Relaxed surfaces of RhScV2O8 (C2/m)

Miller indices refer to the conventional cell with roughly a = 8.4 Å, b = 5.6 Å, c = 6.4 Å, beta = 90.3°. A slab's termination, or an adsorbate's site, needn't be the most stable one. Unless it was free, the lattice is the bulk crystal's, which may come from another functional.

A (101) slab with H2O added as an adsorbate (2 H, 49 O, 6 Rh, 6 Sc and 12 V atoms), relaxed in r2SCAN+U with the first 16 atoms held:
75
Lattice="-11.3396 0 0 -5.6698 -10.4504 0 0 0 22.3143" pbc="T T F"
O -11.344 -1.958 6.09
O -5.669 -1.96 6.09
O -11.347 -6.885 6.222
O -5.679 -6.886 6.22
O -12.775 -4.386 6.359
O -9.92 -4.386 6.36
O -7.105 -4.385 6.358
O -4.249 -4.388 6.361
V -11.348 -5.226 6.814
V -5.678 -5.227 6.812
Rh -8.511 -3.439 7.36
Rh -2.842 -3.439 7.361
Sc -11.34 -8.341 7.499
Sc -5.671 -8.34 7.498
V -11.345 -1.565 7.619
V -5.674 -1.566 7.618
O -11.363 -10.282 7.65
O -5.668 -10.281 7.653
O -9.862 -2.246 8.401
O -7.161 -2.243 8.398
O -4.191 -2.237 8.402
O -1.492 -2.239 8.396
O -11.351 -5.359 8.5
O -5.673 -5.378 8.504
O -8.512 -4.789 8.668
O -2.84 -4.787 8.67
O -8.504 -10.152 8.889
O -14.177 -10.141 8.851
O -12.743 -7.768 8.862
O -9.962 -7.758 8.862
O -7.053 -7.762 8.86
O -4.281 -7.773 8.871
V -14.176 -8.619 9.469
V -8.509 -8.602 9.485
Rh -11.351 -6.736 9.909
Rh -5.675 -6.74 9.915
Sc -8.519 -1.524 9.875
Sc -2.83 -1.49 9.912
V -8.518 -4.863 10.335
V -2.836 -4.855 10.338
O -8.514 -3.334 10.935
O -2.839 -3.332 10.94
O -12.741 -5.7 10.963
O -9.961 -5.698 10.951
O -7.07 -5.705 10.962
O -4.278 -5.704 10.968
O -14.185 -8.697 11.138
O -8.498 -8.661 11.114
O -11.352 -8.12 11.312
O -5.684 -8.11 11.358
O -9.858 -0.803 11.374
O -7.172 -0.784 11.394
O -4.226 -0.793 11.402
O -1.456 -0.849 11.425
O -5.711 -3.205 12.127
V -11.311 -1.482 12.214
V -5.697 -1.467 12.198
Sc -11.351 -5.157 12.341
Sc -5.671 -5.115 12.294
O -11.272 -3.214 12.258
Rh -14.159 -10.062 12.433
Rh -8.545 -10.174 12.476
V -11.336 -8.281 12.995
V -5.609 -8.228 13.022
O -9.947 -9.155 13.441
O -15.528 -9.004 13.433
O -12.776 -9.119 13.452
O -7.076 -9.226 13.598
O -11.31 -6.624 13.604
O -5.647 -6.609 13.612
O -5.779 -1.104 13.735
O -11.205 -0.987 13.722
O -2.826 -1.099 13.841
H -6.842 -9.979 14.18
H -3.605 -0.938 14.389

A (101) slab with H2O added as an adsorbate (2 H, 49 O, 6 Rh, 6 Sc and 12 V atoms), relaxed in r2SCAN+U with the first 16 atoms held:
75
Lattice="-11.3396 0 0 -5.6698 -10.4504 0 0 0 22.3143" pbc="T T F"
O -11.344 -1.958 6.09
O -5.669 -1.96 6.09
O -11.347 -6.885 6.222
O -5.679 -6.886 6.22
O -12.775 -4.386 6.359
O -9.92 -4.386 6.36
O -7.105 -4.385 6.358
O -4.249 -4.388 6.361
V -11.348 -5.226 6.814
V -5.678 -5.227 6.812
Rh -8.511 -3.439 7.36
Rh -2.842 -3.439 7.361
Sc -11.34 -8.341 7.499
Sc -5.671 -8.34 7.498
V -11.345 -1.565 7.619
V -5.674 -1.566 7.618
O -11.35 -10.282 7.652
O -5.682 -10.28 7.653
O -9.856 -2.233 8.397
O -7.156 -2.245 8.395
O -4.196 -2.245 8.402
O -1.497 -2.234 8.393
O -11.348 -5.356 8.5
O -5.679 -5.371 8.498
O -8.53 -4.78 8.68
O -2.826 -4.782 8.68
O -14.155 -10.14 8.863
O -8.536 -10.14 8.862
O -12.733 -7.759 8.865
O -9.95 -7.754 8.866
O -7.07 -7.78 8.86
O -4.274 -7.776 8.861
V -14.168 -8.615 9.476
V -8.518 -8.614 9.476
Rh -11.344 -6.727 9.924
Rh -5.675 -6.75 9.903
Sc -8.494 -1.527 9.881
Sc -2.853 -1.526 9.882
V -8.525 -4.863 10.349
V -2.83 -4.863 10.348
O -7.08 -5.727 10.946
O -4.276 -5.722 10.946
O -12.734 -5.696 10.988
O -9.963 -5.688 10.989
O -8.483 -3.334 10.957
O -2.861 -3.335 10.957
O -14.172 -8.687 11.144
O -8.51 -8.686 11.144
O -11.339 -8.169 11.268
O -5.669 -8.132 11.312
O -9.849 -0.747 11.343
O -1.49 -0.749 11.332
O -7.146 -0.808 11.402
O -4.193 -0.808 11.407
O -11.336 -3.131 11.595
V -11.342 -1.492 12.003
O -5.667 -3.23 12.175
V -5.671 -1.493 12.193
Sc -5.68 -5.174 12.305
Rh -14.166 -10.056 12.433
Rh -8.511 -10.056 12.432
Sc -11.358 -5.04 12.377
V -11.337 -8.285 12.954
V -5.668 -8.293 12.992
O -7.082 -9.159 13.448
O -12.766 -9.118 13.443
O -9.91 -9.118 13.445
O -15.595 -9.16 13.451
O -11.337 -6.634 13.517
O -5.669 -6.635 13.591
O -11.356 -1.449 13.628
O -5.675 -1.093 13.721
O -11.453 -3.934 14.198
H -11.422 -2.924 14.169
H -11.44 -4.267 15.097

A (101) slab with H2O added as an adsorbate (2 H, 49 O, 6 Rh, 6 Sc and 12 V atoms), relaxed in r2SCAN+U with the first 16 atoms held:
75
Lattice="-11.3396 0 0 -5.6698 -10.4504 0 0 0 22.3143" pbc="T T F"
O -11.344 -1.958 6.09
O -5.669 -1.96 6.09
O -11.347 -6.885 6.222
O -5.679 -6.886 6.22
O -12.775 -4.386 6.359
O -9.92 -4.386 6.36
O -7.105 -4.385 6.358
O -4.249 -4.388 6.361
V -11.348 -5.226 6.814
V -5.678 -5.227 6.812
Rh -8.511 -3.439 7.36
Rh -2.842 -3.439 7.361
Sc -11.34 -8.341 7.499
Sc -5.671 -8.34 7.498
V -11.345 -1.565 7.619
V -5.674 -1.566 7.618
O -11.345 -10.282 7.649
O -5.687 -10.281 7.652
O -9.861 -2.24 8.402
O -7.161 -2.24 8.397
O -4.191 -2.24 8.409
O -1.493 -2.24 8.404
O -11.345 -5.371 8.499
O -5.681 -5.372 8.497
O -8.512 -4.791 8.664
O -2.842 -4.79 8.667
O -14.179 -10.157 8.868
O -8.51 -10.158 8.887
O -12.73 -7.774 8.86
O -9.943 -7.782 8.87
O -7.07 -7.785 8.87
O -4.284 -7.771 8.861
V -14.177 -8.621 9.474
V -8.508 -8.629 9.492
Rh -11.341 -6.749 9.906
Rh -5.678 -6.749 9.906
Sc -8.508 -1.513 9.9
Sc -2.84 -1.531 9.912
V -8.511 -4.866 10.331
V -2.841 -4.874 10.332
O -12.74 -5.721 10.946
O -7.075 -5.718 10.95
O -4.282 -5.717 10.945
O -8.509 -3.34 10.94
O -2.837 -3.349 10.949
O -9.948 -5.715 10.951
O -14.175 -8.702 11.117
O -8.507 -8.708 11.16
O -11.337 -8.123 11.321
O -5.676 -8.121 11.323
O -9.873 -0.818 11.412
O -7.142 -0.819 11.411
O -4.188 -0.817 11.439
O -1.485 -0.817 11.437
O -11.343 -3.219 12.176
O -5.659 -3.218 12.175
V -11.338 -1.487 12.213
V -5.676 -1.487 12.214
Sc -11.347 -5.164 12.311
Sc -5.679 -5.163 12.311
Rh -14.176 -10.096 12.47
Rh -8.507 -10.061 12.468
V -11.343 -8.271 13.003
V -5.669 -8.271 13.004
O -15.587 -9.111 13.464
O -12.765 -9.11 13.464
O -9.918 -9.117 13.466
O -7.096 -9.114 13.465
O -11.343 -6.61 13.6
O -5.668 -6.61 13.6
O -11.309 -1.099 13.755
O -5.704 -1.099 13.756
O -8.51 -1.021 14.001
H -9.315 -0.811 14.508
H -7.718 -0.802 14.522

A (101) slab with NH3 added as an adsorbate (3 H, 1 N, 48 O, 6 Rh, 6 Sc and 12 V atoms), relaxed in r2SCAN+U with the first 16 atoms held:
76
Lattice="-11.3396 0 0 -5.6698 -10.4504 0 0 0 22.3143" pbc="T T F"
O -11.344 -1.958 6.09
O -5.669 -1.96 6.09
O -11.347 -6.885 6.222
O -5.679 -6.886 6.22
O -12.775 -4.386 6.359
O -9.92 -4.386 6.36
O -7.105 -4.385 6.358
O -4.249 -4.388 6.361
V -11.348 -5.226 6.814
V -5.678 -5.227 6.812
Rh -8.511 -3.439 7.36
Rh -2.842 -3.439 7.361
Sc -11.34 -8.341 7.499
Sc -5.671 -8.34 7.498
V -11.345 -1.565 7.619
V -5.674 -1.566 7.618
O -11.352 -10.281 7.65
O -5.687 -10.281 7.652
O -9.855 -2.23 8.4
O -7.156 -2.244 8.396
O -4.194 -2.244 8.405
O -1.494 -2.24 8.395
O -11.365 -5.361 8.499
O -5.693 -5.373 8.498
O -8.554 -4.784 8.676
O -2.851 -4.783 8.676
O -14.166 -10.146 8.873
O -8.543 -10.147 8.866
O -12.736 -7.775 8.861
O -9.95 -7.751 8.87
O -7.074 -7.792 8.856
O -4.278 -7.772 8.866
V -14.173 -8.618 9.479
V -8.521 -8.62 9.478
Rh -5.691 -6.753 9.901
Rh -11.353 -6.733 9.921
Sc -8.49 -1.53 9.896
Sc -2.838 -1.529 9.888
V -8.56 -4.867 10.345
V -2.863 -4.869 10.341
O -7.122 -5.753 10.936
O -4.314 -5.704 10.946
O -12.779 -5.737 10.97
O -10.004 -5.667 10.984
O -8.474 -3.338 10.953
O -2.844 -3.346 10.967
O -14.157 -8.682 11.148
O -8.499 -8.697 11.145
O -11.322 -8.164 11.276
O -5.664 -8.13 11.315
O -1.469 -0.769 11.335
O -7.127 -0.807 11.414
O -4.173 -0.819 11.421
O -9.819 -0.741 11.375
O -11.273 -3.151 11.698
V -11.315 -1.486 12.046
O -5.648 -3.232 12.2
V -5.656 -1.492 12.207
Sc -5.74 -5.175 12.294
Rh -8.483 -10.065 12.434
Rh -14.139 -10.041 12.447
Sc -11.479 -5.047 12.372
V -11.297 -8.275 12.963
V -5.65 -8.285 12.995
O -7.061 -9.154 13.449
O -9.88 -9.128 13.449
O -15.567 -9.133 13.456
O -12.735 -9.09 13.452
O -11.266 -6.623 13.528
O -5.66 -6.622 13.588
O -11.371 -1.363 13.645
O -5.658 -1.087 13.735
H -13.435 -3.878 14.142
N -12.435 -4.039 14.21
H -12.021 -3.111 14.347
H -12.288 -4.597 15.044

A (101) slab with NH3 added as an adsorbate (3 H, 1 N, 48 O, 6 Rh, 6 Sc and 12 V atoms), relaxed in r2SCAN+U with the first 16 atoms held:
76
Lattice="-11.3396 0 0 -5.6698 -10.4504 0 0 0 22.3143" pbc="T T F"
O -11.344 -1.958 6.09
O -5.669 -1.96 6.09
O -11.347 -6.885 6.222
O -5.679 -6.886 6.22
O -12.775 -4.386 6.359
O -9.92 -4.386 6.36
O -7.105 -4.385 6.358
O -4.249 -4.388 6.361
V -11.348 -5.226 6.814
V -5.678 -5.227 6.812
Rh -8.511 -3.439 7.36
Rh -2.842 -3.439 7.361
Sc -11.34 -8.341 7.499
Sc -5.671 -8.34 7.498
V -11.345 -1.565 7.619
V -5.674 -1.566 7.618
O -11.357 -10.282 7.65
O -5.675 -10.282 7.652
O -9.862 -2.243 8.406
O -7.161 -2.243 8.4
O -4.192 -2.239 8.41
O -1.492 -2.239 8.405
O -11.35 -5.372 8.499
O -5.676 -5.373 8.497
O -8.512 -4.795 8.66
O -2.843 -4.782 8.674
O -14.18 -10.157 8.875
O -8.509 -10.169 8.897
O -12.74 -7.784 8.868
O -9.955 -7.774 8.864
O -7.059 -7.778 8.863
O -4.274 -7.78 8.867
V -14.178 -8.63 9.485
V -8.507 -8.62 9.486
Rh -11.348 -6.75 9.906
Rh -5.671 -6.75 9.905
Sc -8.508 -1.532 9.898
Sc -2.839 -1.514 9.915
V -8.512 -4.875 10.325
V -2.842 -4.864 10.34
O -9.95 -5.72 10.941
O -7.076 -5.725 10.939
O -8.507 -3.35 10.942
O -12.747 -5.72 10.95
O -4.279 -5.714 10.951
O -2.837 -3.342 10.967
O -8.506 -8.685 11.118
O -14.177 -8.71 11.152
O -11.346 -8.117 11.329
O -5.665 -8.115 11.329
O -9.856 -0.818 11.419
O -7.157 -0.819 11.415
O -4.196 -0.838 11.465
O -1.477 -0.837 11.462
O -11.338 -3.228 12.194
O -5.662 -3.23 12.204
V -11.326 -1.493 12.218
V -5.69 -1.494 12.218
Sc -11.343 -5.173 12.307
Sc -5.688 -5.175 12.308
Rh -14.177 -10.064 12.459
Rh -8.508 -10.101 12.523
V -11.348 -8.267 13.012
V -5.665 -8.267 13.012
O -15.579 -9.12 13.466
O -12.775 -9.114 13.464
O -9.927 -9.092 13.484
O -7.085 -9.091 13.481
O -11.356 -6.603 13.61
O -5.656 -6.604 13.611
H -2.943 -1.901 13.823
O -11.311 -1.112 13.761
O -5.712 -1.104 13.757
N -2.838 -0.928 14.093
H -1.945 -0.807 14.571
H -3.626 -0.665 14.681

A (101) slab with NH3 added as an adsorbate (3 H, 1 N, 48 O, 6 Rh, 6 Sc and 12 V atoms), relaxed in r2SCAN+U with the first 16 atoms held:
76
Lattice="-11.3396 0 0 -5.6698 -10.4504 0 0 0 22.3143" pbc="T T F"
O -11.344 -1.958 6.09
O -5.669 -1.96 6.09
O -11.347 -6.885 6.222
O -5.679 -6.886 6.22
O -12.775 -4.386 6.359
O -9.92 -4.386 6.36
O -7.105 -4.385 6.358
O -4.249 -4.388 6.361
V -11.348 -5.226 6.814
V -5.678 -5.227 6.812
Rh -8.511 -3.439 7.36
Rh -2.842 -3.439 7.361
Sc -11.34 -8.341 7.499
Sc -5.671 -8.34 7.498
V -11.345 -1.565 7.619
V -5.674 -1.566 7.618
O -11.357 -10.282 7.65
O -5.674 -10.282 7.652
O -9.862 -2.243 8.405
O -7.161 -2.243 8.4
O -4.192 -2.24 8.41
O -1.492 -2.239 8.405
O -11.35 -5.372 8.499
O -5.676 -5.373 8.497
O -8.511 -4.794 8.66
O -2.843 -4.782 8.675
O -14.18 -10.157 8.875
O -8.51 -10.169 8.898
O -12.74 -7.784 8.868
O -9.955 -7.775 8.864
O -7.058 -7.778 8.863
O -4.274 -7.78 8.867
V -14.178 -8.63 9.485
V -8.507 -8.62 9.487
Rh -11.348 -6.751 9.906
Rh -5.67 -6.75 9.905
Sc -8.509 -1.531 9.897
Sc -2.84 -1.514 9.916
V -8.511 -4.875 10.326
V -2.842 -4.863 10.341
O -9.949 -5.72 10.941
O -7.074 -5.723 10.94
O -8.508 -3.349 10.943
O -12.746 -5.72 10.95
O -4.278 -5.715 10.951
O -2.84 -3.342 10.968
O -8.507 -8.682 11.119
O -14.178 -8.71 11.152
O -11.347 -8.118 11.329
O -5.664 -8.117 11.329
O -9.857 -0.818 11.418
O -7.159 -0.819 11.416
O -4.198 -0.837 11.462
O -1.479 -0.838 11.461
O -11.342 -3.229 12.195
O -5.662 -3.23 12.2
V -11.325 -1.494 12.217
V -5.691 -1.494 12.218
Sc -11.342 -5.175 12.307
Sc -5.686 -5.175 12.308
Rh -14.177 -10.063 12.459
Rh -8.508 -10.103 12.522
V -11.348 -8.268 13.011
V -5.664 -8.268 13.011
O -15.578 -9.118 13.466
O -12.775 -9.117 13.465
O -9.93 -9.095 13.484
O -7.083 -9.095 13.48
O -11.356 -6.605 13.609
O -5.658 -6.606 13.61
H -2.848 -1.913 13.808
O -11.308 -1.108 13.758
O -5.711 -1.106 13.759
N -2.838 -0.937 14.086
H -1.989 -0.753 14.618
H -3.68 -0.74 14.626

A (101) slab (48 O, 6 Rh, 6 Sc and 12 V atoms), relaxed in r2SCAN+U with the first 16 atoms held:
72
Lattice="-11.3396 0 0 -5.6698 -10.4504 0 0 0 22.3143" pbc="T T F"
O -11.344 -1.958 6.09
O -5.669 -1.96 6.09
O -11.347 -6.885 6.222
O -5.679 -6.886 6.22
O -12.775 -4.386 6.359
O -9.92 -4.386 6.36
O -7.105 -4.385 6.358
O -4.249 -4.388 6.361
V -11.348 -5.226 6.814
V -5.678 -5.227 6.812
Rh -8.511 -3.439 7.36
Rh -2.842 -3.439 7.361
Sc -11.34 -8.341 7.499
Sc -5.671 -8.34 7.498
V -11.345 -1.565 7.619
V -5.674 -1.566 7.618
O -11.351 -10.281 7.649
O -5.682 -10.28 7.651
O -9.861 -2.24 8.404
O -7.161 -2.24 8.398
O -4.192 -2.24 8.405
O -1.492 -2.24 8.4
O -11.348 -5.372 8.499
O -5.679 -5.374 8.497
O -8.512 -4.791 8.666
O -2.842 -4.791 8.667
O -14.181 -10.153 8.869
O -8.512 -10.154 8.871
O -12.737 -7.783 8.868
O -9.946 -7.778 8.868
O -7.068 -7.783 8.868
O -4.277 -7.779 8.867
V -14.178 -8.628 9.482
V -8.508 -8.628 9.483
Rh -11.345 -6.749 9.909
Rh -5.675 -6.749 9.908
Sc -8.508 -1.524 9.906
Sc -2.839 -1.523 9.908
V -8.511 -4.871 10.332
V -2.842 -4.871 10.333
O -12.743 -5.72 10.949
O -9.952 -5.715 10.949
O -7.073 -5.721 10.948
O -4.283 -5.715 10.949
O -8.508 -3.345 10.943
O -2.839 -3.345 10.944
O -14.178 -8.71 11.149
O -8.508 -8.709 11.149
O -11.341 -8.125 11.32
O -5.669 -8.124 11.32
O -9.855 -0.81 11.416
O -7.155 -0.808 11.411
O -4.186 -0.81 11.419
O -1.485 -0.808 11.413
O -11.339 -3.219 12.168
O -5.667 -3.219 12.167
V -11.342 -1.483 12.198
V -5.673 -1.484 12.198
Sc -11.349 -5.158 12.319
Sc -5.68 -5.158 12.319
Rh -14.175 -10.061 12.455
Rh -8.506 -10.059 12.456
V -11.34 -8.272 13.004
V -5.669 -8.272 13.004
O -15.582 -9.115 13.458
O -12.769 -9.112 13.455
O -9.913 -9.114 13.457
O -7.098 -9.111 13.455
O -11.34 -6.613 13.598
O -5.67 -6.613 13.598
O -11.343 -1.09 13.726
O -5.678 -1.09 13.726
